Relaxed surfaces of HfSi (Pnma)

Miller indices refer to the conventional cell with roughly a = 6.9 Å, b = 3.8 Å, c = 5.2 Å. A slab's termination, or an adsorbate's site, needn't be the most stable one. Unless it was free, the lattice is the bulk crystal's, which may come from another functional.

A (210) slab with H added as an adsorbate (HHf12Si12), relaxed in RPBE with the first 12 atoms held:
25
Lattice="5.2796 0 0 0 10.3204 0 0 0 20.9771" pbc="T T F"
Si 4.518 4.641 6.137
Si 3.401 9.801 6.137
Hf 3.293 2.143 6.542
Hf 4.627 7.303 6.542
Si 0.709 2.808 6.833
Si 1.931 7.968 6.833
Hf 0.678 0.076 6.993
Hf 1.962 5.236 6.993
Si 4.586 1.835 8.812
Si 3.334 6.996 8.812
Hf 4.633 4.555 8.991
Hf 3.287 9.715 8.991
Hf 1.994 2.466 9.469
Hf 0.651 7.63 9.489
Si 0.707 0.025 9.657
Si 1.922 5.185 9.652
Hf 4.642 1.806 11.511
Si 3.271 4.253 11.535
Hf 3.317 6.952 11.487
Si 4.582 9.373 11.629
Hf 0.622 4.825 11.929
Hf 1.994 10.022 11.925
Si 1.943 2.352 12.312
Si 0.757 7.516 12.338
H 4.677 3.43 12.715

A (210) slab with H added as an adsorbate (HHf12Si12), relaxed in RPBE with the first 12 atoms held:
25
Lattice="5.2796 0 0 0 10.3204 0 0 0 20.9771" pbc="T T F"
Si 4.518 4.641 6.137
Si 3.401 9.801 6.137
Hf 3.293 2.143 6.542
Hf 4.627 7.303 6.542
Si 0.709 2.808 6.833
Si 1.931 7.968 6.833
Hf 0.678 0.076 6.993
Hf 1.962 5.236 6.993
Si 4.586 1.835 8.812
Si 3.334 6.996 8.812
Hf 4.633 4.555 8.991
Hf 3.287 9.715 8.991
Hf 1.993 2.464 9.485
Hf 0.665 7.63 9.501
Si 0.705 0.021 9.658
Si 1.961 5.177 9.67
Hf 4.616 1.741 11.484
Hf 3.376 6.874 11.474
Si 4.526 9.337 11.532
Si 3.373 4.153 11.651
Hf 0.688 4.799 11.948
Hf 1.961 9.956 11.956
Si 1.897 2.311 12.343
Si 0.783 7.444 12.335
H 1.186 8.622 13.396

A (210) slab with H added as an adsorbate (HHf12Si12), relaxed in RPBE with the first 12 atoms held:
25
Lattice="5.2796 0 0 0 10.3204 0 0 0 20.9771" pbc="T T F"
Si 4.518 4.641 6.137
Si 3.401 9.801 6.137
Hf 3.293 2.143 6.542
Hf 4.627 7.303 6.542
Si 0.709 2.808 6.833
Si 1.931 7.968 6.833
Hf 0.678 0.076 6.993
Hf 1.962 5.236 6.993
Si 4.586 1.835 8.812
Si 3.334 6.996 8.812
Hf 4.633 4.555 8.991
Hf 3.287 9.715 8.991
Hf 1.997 2.463 9.468
Hf 0.633 7.627 9.476
Si 0.699 0.026 9.659
Si 1.937 5.195 9.702
Hf 4.606 1.807 11.473
Hf 3.31 6.991 11.484
Si 3.347 4.227 11.603
Si 4.576 9.402 11.646
Hf 1.996 10.062 11.928
Hf 0.645 4.888 12.102
Si 1.907 2.395 12.319
Si 0.741 7.588 12.329
H 1.021 4.878 13.937
